Relaxed crystal structures

CuGeAsS (R3m), relaxed in r2SCAN+rVV10:
{"group": "R3m", "cell": {"a": 3.826, "c": 18.737}, "sites": [["Cu", "3a", 0, 0, 0], ["Ge", "3a", 0, 0, 0.4821], ["As", "3a", 0, 0, 0.8728], ["S", "3a", 0, 0, 0.3638]]}

CuGeAsS (Pmn21), relaxed in r2SCAN+rVV10:
{"group": "Pmn2_1", "cell": {"a": 3.832, "b": 7.62, "c": 5.436}, "sites": [["Cu", "2a", 0, 0.1121, 0], ["Ge", "2a", 0, 0.6313, 0.9387], ["As", "2a", 0, 0.3514, 0.7193], ["S", "2a", 0, 0.8827, 0.7279]]}

Cu2CdGeTe2Se2 (Fmm2), relaxed in r2SCAN+rVV10:
{"group": "Fmm2", "cell": {"a": 8.451, "b": 8.407, "c": 11.439}, "sites": [["Cd", "4a", 0, 0, 0], ["Ge", "4a", 0, 0, 0.5067], ["Cu", "8b", 0.25, 0.25, 0.2746], ["Te", "8d", 0.2618, 0, 0.1497], ["Se", "8c", 0, 0.2716, 0.8762]]}
